Relaxed point defects in N5Mg2Li11 (P63/mmc)

Each is one defect in a periodic cell, named by the atoms that it adds and removes. Nearby atoms may have rearranged, and its site needn't be the most stable one. Unless it was free, the lattice is the bulk crystal's, which may come from another functional.

One interstitial N atom (Li198Mg36N91, charge -1), loosely relaxed in r2SCAN:
325
Lattice="10.5628 0 0 5.2814 9.1476 0 0 0 30.3915" pbc="T T T"
Li 8.77 1.042 0.519
Li 1.827 1.053 0.503
Li 10.568 4.043 0.511
Li 5.285 7.058 0.492
Li 8.799 7.119 0.546
Li 12.361 7.126 0.523
Li 5.272 1.048 0.567
Li 3.562 4.048 0.593
Li 7.03 4.074 0.569
N 10.564 2.077 1.371
N 7.089 8.111 1.38
N 14.055 8.115 1.371
N 3.531 2.032 1.479
N 7.049 2.029 1.483
N 5.286 5.079 1.476
N 8.808 5.09 1.467
N 12.339 5.077 1.47
N 10.56 8.127 1.474
Mg 5.3 9.139 1.848
Mg 8.817 3.07 2.023
Mg 12.308 3.05 2.029
Mg 7.045 6.11 2.037
Mg 10.58 6.086 2.021
Mg 14.086 6.117 2.031
Mg 8.804 9.139 2.046
Mg 12.314 9.125 2.022
Mg 5.3 3.042 2.135
Li 10.536 1.941 3.371
Li 7.034 8.153 3.413
Li 14.125 8.202 3.381
Li 7.242 1.94 3.483
Li 3.406 2.03 3.484
Li 12.362 5.09 3.477
Li 5.258 5.158 3.485
Li 8.808 5.162 3.476
Li 10.526 8.045 3.482
N 5.292 9.142 3.812
Li 5.285 1.031 4.233
Li 7.032 4.045 4.347
Li 10.564 3.986 4.315
N 3.535 0.015 4.443
N 7.05 0.016 4.446
N 1.761 3.041 4.435
N 5.275 3.047 4.44
N 8.808 3.036 4.428
N 3.546 6.115 4.436
N 7.033 6.09 4.434
N 10.571 6.078 4.424
Li 12.377 7.145 4.418
Li 5.293 7.243 4.435
Li 1.661 0.949 4.486
Li 3.527 4.063 4.458
Li 8.752 7.144 4.521
Li 8.922 0.944 4.564
N 10.559 0.003 5.266
Li 3.583 1.91 5.544
Li 6.882 2.05 5.532
Li 5.366 5.202 5.546
Li 8.862 4.907 5.551
Li 12.144 5.103 5.561
Li 10.677 8.305 5.561
Li 10.642 2.031 5.707
Li 14.182 8.059 5.725
Li 6.883 8.206 5.824
Li 7.223 0.097 6.545
Li 8.724 2.852 6.523
Li 1.946 3.098 6.513
Li 5.189 3.17 6.512
Li 3.467 5.888 6.502
Li 7.204 6.065 6.509
Li 10.406 6.261 6.484
Li 8.811 9.056 6.542
Li 10.348 0.181 6.983
Li 10.559 4.085 7.442
Li 5.263 7.153 7.444
Li 5.289 1.02 7.515
Li 1.733 1.034 7.592
N 3.525 2.033 7.613
N 7.014 2.041 7.612
Li 7.053 4.075 7.602
N 5.265 5.098 7.608
N 8.811 5.113 7.604
N 12.334 5.064 7.607
Li 12.317 7.116 7.555
N 10.536 8.134 7.614
Li 8.792 7.128 7.742
N 10.502 2.112 7.76
Li 3.523 4.065 7.756
N 7.071 8.113 7.825
N 14.019 8.163 7.774
Li 8.737 1.07 7.876
Li 3.515 0.178 8.718
Li 5.406 2.913 8.694
Li 12.069 3.034 8.725
Li 8.925 3.286 8.726
Li 10.702 5.944 8.67
Li 6.806 6.123 8.702
Li 14.128 6.332 8.716
Li 12.135 9.024 8.734
Li 5.516 8.889 8.977
Li 7.255 1.958 9.644
Li 3.454 2.292 9.632
Li 5.072 4.939 9.639
Li 12.553 5.017 9.645
Li 8.751 5.403 9.64
Li 10.352 1.877 9.703
Li 10.322 7.943 9.652
Li 14.011 8.371 9.721
Li 7.423 7.949 9.757
Li 1.763 1.007 10.746
Li 5.276 1.015 10.659
Li 7.043 4.067 10.701
Li 10.554 4.058 10.683
Li 5.282 7.095 10.749
Li 12.312 7.113 10.746
N 7.054 0.021 10.828
N 8.796 3.016 10.821
N 1.781 3.06 10.811
N 5.256 3.066 10.78
N 3.524 6.07 10.814
N 7.074 6.112 10.829
N 10.543 6.101 10.784
N 8.816 9.109 10.838
N 10.525 0.014 10.915
Li 8.779 1.021 11.106
Li 3.515 4.06 11.071
Li 8.83 7.091 11.209
Li 3.555 1.935 11.721
Li 6.942 2.072 11.728
Li 8.811 4.956 11.715
Li 5.364 5.108 11.725
Li 12.233 5.096 11.722
Li 10.642 8.233 11.724
Li 10.632 2.077 11.754
Li 14.113 8.05 11.761
Li 6.93 8.18 11.764
Mg 1.781 3.046 13.145
Mg 3.517 6.076 13.144
Mg 7.054 6.092 13.15
Mg 10.559 6.105 13.15
Mg 7.056 0.003 13.155
Mg 10.539 0.015 13.174
Mg 8.794 3.028 13.154
Mg 5.266 3.056 13.163
Mg 8.798 9.134 13.156
N 3.524 2.025 13.724
N 7.034 2.032 13.733
N 10.566 2.043 13.743
N 5.284 5.08 13.724
N 8.807 5.077 13.714
N 12.322 5.077 13.722
N 7.038 8.127 13.74
N 10.564 8.132 13.722
N 14.078 8.119 13.74
Li 1.762 1.011 14.648
Li 5.293 1.015 14.637
Li 7.043 4.057 14.64
Li 10.581 4.061 14.625
Li 5.289 7.114 14.634
Li 12.335 7.109 14.636
Li 8.79 1.029 14.673
Li 3.512 4.077 14.66
Li 8.797 7.122 14.654
Li 8.814 5.074 15.745
Li 3.527 2.029 15.752
Li 7.03 2.037 15.792
Li 10.568 2.041 15.769
Li 5.285 5.083 15.762
Li 12.312 5.085 15.784
Li 7.037 8.129 15.787
Li 10.568 8.125 15.761
Li 14.087 8.121 15.757
N 1.767 1.011 16.711
N 5.289 1.022 16.708
N 8.8 1.021 16.716
N 3.519 4.071 16.71
N 7.047 4.061 16.706
N 10.571 4.071 16.707
N 5.291 7.119 16.709
N 8.802 7.118 16.709
N 12.327 7.108 16.708
Mg 3.54 0.013 17.257
Mg 10.55 0.01 17.261
Mg 1.772 3.033 17.259
Mg 5.267 3.06 17.264
Mg 8.82 3.064 17.263
Mg 3.54 6.112 17.263
Mg 7.054 6.081 17.255
Mg 10.549 6.107 17.263
Mg 12.333 9.132 17.259
Li 1.724 0.927 18.688
Li 5.386 1.024 18.686
Li 8.749 1.103 18.69
Li 7.005 3.98 18.687
Li 10.668 4.073 18.686
Li 3.469 4.152 18.69
Li 12.286 7.026 18.687
Li 5.391 7.122 18.685
Li 8.749 7.201 18.687
Li 3.53 2.037 19.385
Li 8.812 5.087 19.385
Li 14.094 8.135 19.377
N 3.522 0.018 19.632
Li 10.571 2.035 19.611
N 1.783 3.047 19.634
N 5.277 3.038 19.633
N 8.802 3.068 19.633
Li 5.29 5.087 19.612
N 7.065 6.096 19.631
N 10.559 6.086 19.631
N 14.083 6.116 19.634
Li 10.573 8.134 19.611
N 5.278 9.135 19.635
N 12.346 9.146 19.634
Li 7.05 2.037 19.743
Li 12.332 5.086 19.744
Li 7.051 8.135 19.745
Li 8.916 0.812 20.759
Li 5.068 1.025 20.758
Li 1.886 1.209 20.759
Li 3.636 3.867 20.761
Li 10.347 4.074 20.757
Li 7.167 4.255 20.759
Li 8.919 6.917 20.759
Li 5.062 7.128 20.757
Li 12.453 7.308 20.757
Li 6.966 0.212 21.699
Li 8.669 2.868 21.695
Li 5.513 3.015 21.702
Li 12.247 3.263 21.699
Li 13.95 5.922 21.699
Li 10.799 6.065 21.695
Li 6.964 6.313 21.693
Li 8.67 8.972 21.696
Li 5.514 9.115 21.699
Li 3.527 2.031 22.615
Li 8.808 5.08 22.607
Li 14.09 8.129 22.613
Li 5.288 5.081 22.75
Li 10.57 8.129 22.75
N 1.788 1 22.777
N 5.296 1.042 22.777
N 8.791 1.01 22.776
Li 10.569 2.031 22.75
N 7.069 4.049 22.778
N 3.51 4.06 22.779
N 10.578 4.091 22.774
N 5.297 7.141 22.775
N 8.789 7.11 22.775
N 12.352 7.099 22.775
Li 7.048 2.03 22.978
Li 12.329 5.08 22.977
Li 7.049 8.129 22.973
Li 10.352 0.027 23.868
Li 3.664 0.179 23.867
Li 1.86 2.841 23.872
Li 5.071 3.079 23.875
Li 8.946 3.232 23.865
Li 7.144 5.893 23.864
Li 10.348 6.124 23.864
Li 3.669 6.28 23.87
Li 12.426 8.942 23.87
Li 1.712 0.771 24.807
Li 5.527 1.079 24.809
Li 8.642 1.191 24.806
Li 6.998 3.831 24.81
Li 10.809 4.134 24.808
Li 3.345 4.244 24.809
Li 12.273 6.873 24.805
Li 5.537 7.187 24.806
Li 8.637 7.288 24.809
Li 3.541 2.038 25.828
Li 8.819 5.088 25.819
Li 14.099 8.132 25.832
N 7.056 0.026 25.92
Li 10.579 2.038 25.903
N 5.313 3.034 25.931
N 8.792 3.049 25.916
N 1.781 3.078 25.924
Li 5.296 5.083 25.894
N 7.06 6.121 25.918
N 10.589 6.084 25.909
N 14.072 6.09 25.922
Li 10.576 8.131 25.89
N 5.312 9.131 25.921
N 8.797 9.145 25.92
Li 7.06 2.039 26.223
Li 12.331 5.092 26.231
Li 7.063 8.135 26.238
Li 8.874 0.941 26.872
Li 5.201 0.989 26.875
Li 1.817 1.121 26.869
Li 3.592 3.996 26.874
Li 10.467 4.053 26.873
Li 7.097 4.17 26.876
Li 8.887 7.033 26.876
Li 5.198 7.089 26.867
Li 12.364 7.221 26.875
Mg 0.03 0.003 28.299
Mg 7.042 0.02 28.318
Mg 8.803 3.038 28.318
Mg 5.311 3.052 28.282
Mg 12.328 3.071 28.311
Mg 3.524 6.086 28.308
Mg 7.046 6.113 28.317
Mg 10.597 6.103 28.32
Mg 8.814 9.139 28.316
N 1.78 1.024 28.837
N 8.812 1.013 28.841
N 10.569 4.074 28.843
N 5.287 7.115 28.836
N 8.817 7.111 28.848
N 12.339 7.121 28.847
N 5.288 1.03 28.865
N 3.54 4.061 28.863
N 7.049 4.069 28.863
Li 10.57 2.027 29.776
Li 3.557 2.062 29.786
Li 7.014 2.054 29.828
Li 5.28 5.038 29.801
Li 8.804 5.087 29.808
Li 12.355 5.07 29.837
Li 7.059 8.13 29.797
Li 10.567 8.137 29.825
Li 14.092 8.136 29.766

One interstitial N atom (Li198Mg36N91, charge -3), relaxed in r2SCAN:
325
Lattice="10.5628 0 0 5.2814 9.1476 0 0 0 30.3915" pbc="T T T"
N 0 0.001 0
Li 1.657 0.943 0.461
Li 5.281 1.026 0.548
Li 8.913 0.959 0.473
Li 3.531 4.065 0.549
Li 7.036 4.06 0.547
Li 5.265 7.241 0.464
Li 10.563 4.014 0.6
Li 8.762 7.147 0.602
Li 12.37 7.141 0.599
N 3.54 2.042 1.524
N 7.022 2.042 1.524
N 5.277 5.063 1.523
N 8.786 5.072 1.497
N 12.331 5.071 1.498
N 10.56 8.145 1.498
N 10.559 2.225 1.683
N 7.205 8.036 1.681
N 13.922 8.035 1.677
Mg 0 0 1.924
Mg 10.559 6.096 2.005
Mg 3.537 0.017 2.074
Mg 7.02 0.014 2.069
Mg 5.279 3.049 2.055
Mg 1.784 3.052 2.068
Mg 8.773 3.056 2.075
Mg 3.519 6.07 2.072
Mg 7.032 6.072 2.063
Li 3.535 2.043 3.516
Li 7.021 2.037 3.515
Li 10.561 2.004 3.533
Li 5.278 5.062 3.514
Li 8.814 5.098 3.48
Li 12.298 5.088 3.479
Li 7.018 8.141 3.532
Li 10.559 8.102 3.479
Li 14.103 8.143 3.531
Li 1.757 1.013 4.441
Li 8.794 1.014 4.443
Li 10.554 4.029 4.369
Li 5.275 7.108 4.442
Li 8.769 7.128 4.377
Li 12.345 7.125 4.373
Li 5.274 1.013 4.458
N 5.277 3.047 4.508
Li 3.516 4.06 4.46
Li 7.032 4.06 4.457
N 10.559 6.097 4.467
N 3.532 0.022 4.551
N 7.024 0.022 4.552
N 1.783 3.048 4.553
N 8.771 3.05 4.553
N 3.531 6.071 4.551
N 7.026 6.073 4.552
N 15.84 9.145 4.611
Li 3.504 2.021 5.605
Li 7.05 2.021 5.604
Li 10.56 2.02 5.619
Li 5.277 5.097 5.604
Li 8.789 5.071 5.569
Li 12.326 5.073 5.569
Li 7.023 8.136 5.619
Li 10.56 8.141 5.569
Li 14.092 8.135 5.619
Li 5.277 3.048 6.522
Li 8.797 3.061 6.542
Li 12.322 3.062 6.541
Li 7.053 6.088 6.541
Li 10.558 6.098 6.491
Li 14.065 6.087 6.54
Li 8.811 9.137 6.54
Li 12.307 9.139 6.541
Li 10.558 0 6.578
Li 1.762 1.018 7.614
Li 5.28 1.017 7.612
Li 8.797 1.018 7.615
Li 3.521 4.065 7.614
Li 7.039 4.065 7.615
Li 10.561 4.068 7.609
Li 5.28 7.111 7.613
Li 8.803 7.113 7.611
Li 12.319 7.113 7.61
N 3.517 2.03 7.675
N 7.034 2.031 7.674
N 10.557 2.033 7.683
N 5.276 5.076 7.674
N 8.799 5.08 7.655
N 12.315 5.08 7.655
N 7.039 8.126 7.683
N 10.557 8.124 7.655
N 14.075 8.126 7.682
Li 5.277 3.046 8.705
Li 8.801 3.043 8.713
Li 12.317 3.043 8.713
Li 7.035 6.1 8.713
Li 10.559 6.096 8.685
Li 14.082 6.099 8.712
Li 8.794 9.145 8.712
Li 12.323 9.145 8.713
Li 15.84 9.144 8.732
Li 8.805 5.083 9.645
Li 12.312 5.083 9.645
Li 10.558 8.12 9.645
Li 3.519 2.03 9.655
Li 7.034 2.031 9.655
Li 10.558 2.035 9.661
Li 5.276 5.076 9.655
Li 7.042 8.126 9.661
Li 14.074 8.125 9.661
Li 1.755 1.012 10.806
Li 5.275 1.01 10.8
Li 8.796 1.012 10.806
N 5.279 3.047 10.809
N 8.8 3.047 10.809
N 12.319 3.047 10.809
Li 3.514 4.061 10.799
Li 7.037 4.062 10.8
Li 10.557 4.062 10.804
N 7.04 6.096 10.809
N 10.56 6.096 10.798
N 14.08 6.097 10.808
Li 5.275 7.109 10.806
Li 8.797 7.109 10.804
Li 12.316 7.109 10.804
N 8.799 9.145 10.809
N 12.32 9.145 10.809
N 15.841 9.145 10.817
Li 3.52 2.032 11.736
Li 7.037 2.031 11.736
Li 10.56 2.03 11.739
Li 5.278 5.077 11.736
Li 8.797 5.078 11.733
Li 12.323 5.078 11.733
Li 7.039 8.129 11.739
Li 10.559 8.132 11.733
Li 14.081 8.129 11.739
Mg 5.278 3.047 13.135
Mg 8.799 3.047 13.135
Mg 12.32 3.047 13.135
Mg 7.039 6.095 13.135
Mg 10.559 6.096 13.133
Mg 14.08 6.095 13.135
Mg 8.8 9.145 13.135
Mg 12.32 9.145 13.135
Mg 15.841 9.145 13.136
N 3.518 2.031 13.715
N 7.039 2.031 13.715
N 10.56 2.031 13.715
N 5.279 5.08 13.715
N 8.8 5.08 13.713
N 12.32 5.08 13.713
N 7.04 8.129 13.715
N 10.561 8.129 13.713
N 14.08 8.129 13.715
Li 1.762 1.018 14.633
Li 5.283 1.019 14.634
Li 8.803 1.018 14.633
Li 3.523 4.066 14.633
Li 7.042 4.067 14.634
Li 10.564 4.067 14.632
Li 5.282 7.115 14.633
Li 8.804 7.116 14.631
Li 12.324 7.116 14.632
Li 3.52 2.032 15.758
Li 7.041 2.032 15.758
Li 10.562 2.032 15.757
Li 5.28 5.081 15.758
Li 8.802 5.081 15.757
Li 12.321 5.082 15.757
Li 7.041 8.13 15.757
Li 10.562 8.129 15.756
Li 14.082 8.13 15.757
N 1.763 1.019 16.675
N 5.284 1.019 16.677
N 8.804 1.019 16.675
N 3.524 4.068 16.677
N 7.044 4.067 16.677
N 10.565 4.068 16.675
N 5.284 7.116 16.675
N 8.805 7.117 16.675
N 12.326 7.117 16.675
Mg 0.003 0.003 17.254
Mg 3.525 0.003 17.255
Mg 7.045 0.003 17.255
Mg 1.764 3.052 17.255
Mg 5.285 3.052 17.257
Mg 8.806 3.053 17.255
Mg 3.524 6.101 17.255
Mg 7.046 6.101 17.255
Mg 10.566 6.101 17.255
Li 1.763 1.019 18.652
Li 5.285 1.016 18.658
Li 8.805 1.019 18.652
Li 3.522 4.07 18.658
Li 7.047 4.07 18.658
Li 10.566 4.071 18.654
Li 5.285 7.117 18.652
Li 8.807 7.116 18.654
Li 12.324 7.116 18.654
N 0.003 0.002 19.574
N 3.524 0.003 19.582
N 7.045 0.003 19.582
Li 3.528 2.039 19.587
Li 7.047 2.039 19.587
Li 10.569 2.039 19.585
N 1.764 3.051 19.582
N 5.284 3.052 19.593
N 8.805 3.051 19.582
Li 5.287 5.086 19.587
Li 8.807 5.086 19.591
Li 12.331 5.087 19.592
N 3.525 6.101 19.581
N 7.044 6.101 19.581
N 10.566 6.101 19.582
Li 7.049 8.136 19.585
Li 10.569 8.138 19.592
Li 14.089 8.136 19.585
Li 1.77 1.022 20.729
Li 5.286 1.028 20.745
Li 8.802 1.022 20.73
Li 3.533 4.065 20.745
Li 7.04 4.064 20.745
Li 10.567 4.073 20.736
Li 5.286 7.114 20.73
Li 8.81 7.117 20.736
Li 12.326 7.117 20.736
Li 0.005 0.004 21.66
Li 3.521 0.002 21.678
Li 7.049 0.003 21.679
Li 1.762 3.049 21.678
Li 8.809 3.048 21.679
Li 5.285 3.052 21.706
Li 3.527 6.105 21.678
Li 7.043 6.105 21.678
Li 10.568 6.102 21.686
N 1.769 1.022 22.708
N 5.287 1.024 22.735
N 8.805 1.022 22.709
N 3.529 4.068 22.736
N 7.045 4.068 22.736
N 10.568 4.072 22.717
N 5.287 7.115 22.709
N 8.81 7.117 22.717
N 12.327 7.118 22.716
Li 3.525 2.035 22.78
Li 7.041 2.035 22.781
Li 10.564 2.037 22.779
Li 5.283 5.079 22.782
Li 8.805 5.083 22.776
Li 12.324 5.083 22.778
Li 7.046 8.13 22.776
Li 10.564 8.131 22.779
Li 14.082 8.13 22.776
Li 0.003 0 23.815
Li 3.537 0.01 23.85
Li 3.523 6.087 23.85
Li 7.047 6.086 23.85
Li 7.034 0.01 23.851
Li 5.285 3.05 23.9
Li 1.78 3.061 23.851
Li 8.791 3.06 23.851
Li 10.566 6.1 23.87
Li 1.751 1.012 24.772
Li 5.285 1.006 24.822
Li 8.82 1.014 24.773
Li 3.518 4.077 24.823
Li 7.054 4.076 24.823
Li 10.569 4.05 24.788
Li 5.286 7.127 24.773
Li 8.793 7.128 24.788
Li 12.34 7.126 24.787
N 0.004 0.003 25.782
N 8.818 3.075 25.84
N 12.314 3.077 25.84
N 7.073 6.099 25.839
N 14.061 6.101 25.839
N 8.82 9.126 25.839
N 12.313 9.126 25.84
N 5.285 3.051 25.924
Li 8.812 5.089 25.934
Li 12.328 5.088 25.931
N 10.567 6.101 25.885
Li 10.57 8.135 25.933
Li 14.087 8.135 25.95
Li 3.5 2.024 26.015
Li 7.075 2.02 26.016
Li 10.57 2.04 25.951
Li 5.289 5.119 26.024
Li 7.05 8.135 25.95
Li 1.746 1.008 26.86
Li 5.282 1.046 26.913
Li 8.827 1.006 26.86
Li 3.545 4.058 26.913
Li 7.03 4.051 26.912
Li 10.566 4.086 26.878
Li 5.282 7.144 26.859
Li 8.823 7.11 26.877
Li 12.309 7.105 26.876
Mg 8.812 3.076 28.327
Mg 12.323 3.077 28.322
Mg 7.071 6.091 28.317
Mg 10.564 6.1 28.337
Mg 14.06 6.095 28.325
Mg 8.825 9.133 28.326
Mg 12.305 9.131 28.316
Mg 5.286 3.053 28.386
Mg 0.004 0.002 28.466
N 1.924 1.112 28.714
N 8.637 1.111 28.712
N 5.286 6.924 28.708
N 5.285 1.004 28.894
N 3.511 4.076 28.895
N 7.058 4.076 28.895
N 10.566 4.086 28.869
N 8.82 7.106 28.869
N 12.305 7.107 28.868
Li 3.477 2.008 29.793
Li 7.083 2.001 29.792
Li 5.281 5.134 29.792
Li 8.808 5.089 29.845
Li 12.313 5.085 29.845
Li 10.564 8.121 29.845
Li 10.57 1.907 29.929
Li 6.928 8.183 29.926
Li 14.188 8.209 29.923

One interstitial N atom (Li198Mg36N91, charge -2, atomic moments summing to 0.7 μB), relaxed in r2SCAN:
325
Lattice="10.5628 0 0 5.2814 9.1476 0 0 0 30.3915" pbc="T T T"
N 0 0 0
Li 5.266 7.238 0.447
Li 5.284 1.029 0.548
Li 8.898 0.969 0.472
Li 3.536 4.067 0.547
Li 7.041 4.056 0.547
Li 1.711 0.963 0.556
Li 10.561 4.019 0.6
Li 8.772 7.149 0.604
Li 12.365 7.139 0.575
N 3.545 2.045 1.529
N 7.036 2.045 1.514
N 5.288 5.072 1.511
N 8.799 5.083 1.502
N 12.352 5.104 1.504
N 10.596 8.146 1.504
N 14.013 8.094 1.58
N 10.58 2.233 1.686
N 7.227 8.057 1.678
Mg 0.058 0.033 1.961
Mg 7.052 0.024 2.048
Mg 3.548 6.098 2.044
Mg 10.568 6.101 2.012
Mg 3.571 0.015 2.103
Mg 1.796 3.082 2.093
Mg 5.291 3.056 2.055
Mg 8.785 3.066 2.081
Mg 7.042 6.084 2.056
Li 7.029 2.041 3.507
Li 10.571 2.033 3.542
Li 3.549 2.053 3.52
Li 5.286 5.072 3.504
Li 8.813 5.114 3.484
Li 12.334 5.138 3.485
Li 7.052 8.129 3.537
Li 10.61 8.107 3.487
Li 14.122 8.155 3.496
Li 1.767 1.019 4.429
Li 8.807 1.024 4.435
Li 7.042 4.069 4.45
Li 10.567 4.051 4.362
Li 5.289 7.118 4.434
Li 8.794 7.134 4.389
Li 12.353 7.133 4.426
N 3.549 0.027 4.543
N 7.047 0.018 4.516
Li 5.288 1.019 4.456
N 1.795 3.062 4.545
N 5.289 3.056 4.494
N 8.784 3.058 4.542
Li 3.526 4.074 4.454
N 3.538 6.099 4.513
N 7.04 6.086 4.54
N 10.575 6.109 4.468
N 0.006 0.005 4.572
Li 3.506 2.028 5.603
Li 7.065 2.036 5.595
Li 10.565 2.034 5.619
Li 5.292 5.106 5.594
Li 8.797 5.069 5.573
Li 12.318 5.059 5.573
Li 7.031 8.137 5.617
Li 10.552 8.149 5.576
Li 14.108 8.144 5.595
Li 3.527 0 6.545
Li 1.766 3.059 6.549
Li 5.284 3.055 6.519
Li 8.802 3.064 6.547
Li 7.059 6.093 6.542
Li 10.561 6.103 6.502
Li 14.071 6.097 6.528
Li 12.323 9.145 6.531
Li 10.563 0.007 6.564
Li 1.763 1.02 7.623
Li 5.283 1.02 7.611
Li 8.802 1.021 7.619
Li 3.523 4.068 7.615
Li 7.042 4.068 7.618
Li 10.564 4.07 7.615
N 8.802 5.082 7.648
N 12.319 5.083 7.645
Li 5.282 7.115 7.612
Li 8.805 7.117 7.616
Li 12.322 7.117 7.611
N 10.56 8.129 7.646
N 3.519 2.033 7.665
N 7.038 2.032 7.657
N 10.56 2.035 7.672
N 5.277 5.08 7.656
N 7.041 8.13 7.67
N 14.079 8.13 7.659
Li 3.517 0.001 8.715
Li 7.038 0 8.707
Li 5.275 3.043 8.701
Li 8.804 3.046 8.717
Li 12.318 3.045 8.717
Li 3.521 6.099 8.705
Li 7.036 6.102 8.713
Li 10.56 6.096 8.689
Li 5.279 9.144 8.726
Li 8.804 5.086 9.648
Li 12.315 5.088 9.646
Li 10.561 8.121 9.647
Li 3.52 2.033 9.657
Li 7.034 2.032 9.653
Li 10.559 2.032 9.661
Li 5.276 5.074 9.651
Li 7.043 8.129 9.66
Li 14.072 8.126 9.654
Li 1.755 1.012 10.81
Li 5.275 1.01 10.803
Li 8.795 1.012 10.807
N 5.278 3.047 10.795
N 8.8 3.047 10.799
N 12.32 3.047 10.8
Li 3.514 4.062 10.803
Li 7.037 4.062 10.803
Li 10.557 4.062 10.806
N 7.039 6.097 10.798
N 10.56 6.096 10.788
N 14.08 6.097 10.795
Li 5.275 7.109 10.804
Li 8.797 7.11 10.809
Li 12.316 7.11 10.809
N 8.799 9.145 10.8
N 12.32 9.145 10.795
N 15.841 9.146 10.805
Li 3.52 2.032 11.736
Li 7.038 2.031 11.734
Li 10.559 2.03 11.738
Li 5.279 5.079 11.733
Li 8.797 5.077 11.732
Li 12.322 5.077 11.732
Li 7.037 8.129 11.737
Li 10.559 8.132 11.732
Li 14.083 8.13 11.735
Mg 5.278 3.047 13.139
Mg 8.799 3.047 13.139
Mg 12.32 3.047 13.139
Mg 7.038 6.096 13.139
Mg 10.559 6.096 13.137
Mg 14.08 6.096 13.138
Mg 8.799 9.145 13.139
Mg 12.32 9.145 13.138
Mg 15.841 9.145 13.14
N 3.519 2.031 13.712
N 7.039 2.031 13.712
N 10.56 2.031 13.713
N 5.279 5.08 13.712
N 8.8 5.08 13.711
N 12.32 5.081 13.71
N 7.04 8.129 13.713
N 10.561 8.129 13.71
N 14.08 8.129 13.712
Li 1.762 1.018 14.635
Li 5.282 1.018 14.634
Li 8.803 1.018 14.634
Li 3.523 4.067 14.634
Li 7.043 4.067 14.634
Li 10.564 4.067 14.633
Li 5.283 7.115 14.634
Li 8.804 7.116 14.633
Li 12.324 7.116 14.633
Li 3.52 2.032 15.758
Li 7.041 2.032 15.758
Li 10.561 2.032 15.758
Li 5.28 5.081 15.758
Li 8.802 5.081 15.757
Li 12.322 5.081 15.757
Li 7.041 8.13 15.757
Li 10.562 8.13 15.757
Li 14.082 8.13 15.757
N 1.763 1.019 16.68
N 5.284 1.019 16.681
N 8.804 1.019 16.678
N 3.524 4.067 16.681
N 7.044 4.068 16.681
N 10.565 4.068 16.68
N 5.284 7.117 16.678
N 8.805 7.117 16.679
N 12.325 7.117 16.679
Mg 0.003 0.003 17.251
Mg 3.524 0.003 17.253
Mg 7.045 0.003 17.253
Mg 1.764 3.052 17.253
Mg 5.285 3.052 17.254
Mg 8.806 3.053 17.253
Mg 3.524 6.101 17.252
Mg 7.045 6.101 17.252
Mg 10.566 6.101 17.252
Li 1.76 1.018 18.656
Li 5.285 1.015 18.659
Li 8.807 1.02 18.654
Li 3.522 4.071 18.66
Li 7.047 4.07 18.659
Li 10.566 4.068 18.658
Li 5.285 7.117 18.653
Li 8.806 7.117 18.657
Li 12.324 7.116 18.655
N 0.003 0.002 19.586
N 3.524 0.003 19.596
N 7.045 0.003 19.591
Li 3.528 2.038 19.582
Li 7.047 2.038 19.583
Li 10.569 2.039 19.588
N 1.764 3.051 19.596
N 5.284 3.051 19.603
N 8.805 3.051 19.593
Li 5.287 5.086 19.586
Li 8.807 5.086 19.587
Li 12.331 5.086 19.588
N 3.524 6.101 19.591
N 7.044 6.101 19.592
N 10.566 6.101 19.596
Li 7.049 8.136 19.585
Li 10.569 8.138 19.589
Li 14.089 8.136 19.581
Li 1.773 1.022 20.737
Li 5.283 1.028 20.744
Li 8.801 1.019 20.731
Li 3.529 4.059 20.745
Li 7.041 4.062 20.743
Li 10.568 4.074 20.74
Li 5.284 7.117 20.73
Li 8.811 7.115 20.739
Li 12.325 7.115 20.734
Li 0.004 0.005 21.665
Li 7.045 0 21.676
Li 8.809 3.045 21.678
Li 12.322 3.049 21.686
Li 5.285 3.052 21.702
Li 3.526 6.102 21.673
Li 7.04 6.103 21.675
Li 10.57 6.105 21.69
Li 8.806 9.147 21.685
N 1.765 1.018 22.732
N 5.284 1.019 22.745
N 8.803 1.018 22.721
N 3.525 4.065 22.746
N 7.043 4.065 22.743
N 10.567 4.069 22.735
N 5.284 7.113 22.72
N 8.806 7.116 22.734
N 12.325 7.115 22.726
Li 3.522 2.031 22.778
Li 7.039 2.031 22.776
Li 10.562 2.033 22.78
Li 5.28 5.077 22.777
Li 8.803 5.08 22.772
Li 12.321 5.08 22.777
Li 7.042 8.127 22.773
Li 10.561 8.128 22.781
Li 14.081 8.128 22.766
Li 7.037 -0.001 23.846
Li 8.785 3.057 23.849
Li 3.516 6.09 23.842
Li 7.044 6.083 23.845
Li 5.279 9.14 23.827
Li 3.521 0.004 23.86
Li 1.774 3.05 23.863
Li 5.281 3.045 23.889
Li 10.559 6.092 23.873
Li 1.735 1.002 24.796
Li 5.294 0.999 24.815
Li 8.812 1.013 24.774
Li 10.553 4.041 24.797
Li 3.526 4.091 24.818
Li 7.045 4.077 24.819
Li 5.281 7.113 24.772
Li 8.779 7.114 24.796
Li 12.337 7.12 24.788
N 7.06 6.09 25.849
N 14.049 6.087 25.847
N 12.295 9.121 25.848
N 15.838 9.143 25.819
N 5.269 3.039 25.924
N 12.306 3.049 25.878
N 8.804 3.062 25.851
Li 8.802 5.08 25.941
Li 12.318 5.074 25.937
N 10.556 6.092 25.898
Li 10.556 8.129 25.936
N 8.798 9.13 25.875
Li 3.491 2.015 25.961
Li 7.051 2.014 26.004
Li 10.555 2.03 25.958
Li 5.276 5.096 26.03
Li 7.037 8.124 25.957
Li 14.078 8.129 25.96
Li 5.272 7.115 26.849
Li 1.724 0.994 26.895
Li 5.232 1.041 26.904
Li 8.793 1.018 26.854
Li 3.51 4.008 26.906
Li 7.032 4.034 26.906
Li 10.558 4.076 26.888
Li 8.816 7.107 26.884
Li 12.296 7.096 26.871
Mg 12.296 3.049 28.348
Mg 8.803 3.064 28.334
Mg 7.058 6.082 28.31
Mg 10.554 6.093 28.336
Mg 14.049 6.065 28.298
Mg 8.792 9.123 28.345
Mg 12.272 9.133 28.287
Mg 5.276 3.047 28.379
Mg 15.787 9.116 28.43
N 8.617 1.09 28.713
N 5.264 6.915 28.705
N 1.832 1.054 28.811
N 5.248 1.003 28.887
N 3.492 4.044 28.888
N 7.046 4.065 28.889
N 10.556 4.077 28.88
N 8.807 7.102 28.877
N 12.3 7.103 28.862
Li 3.48 2.01 29.816
Li 7.073 1.999 29.787
Li 5.283 5.129 29.79
Li 8.803 5.091 29.844
Li 12.308 5.082 29.844
Li 10.561 8.119 29.843
Li 14.132 8.186 29.833
Li 10.575 1.91 29.944
Li 6.944 8.178 29.921
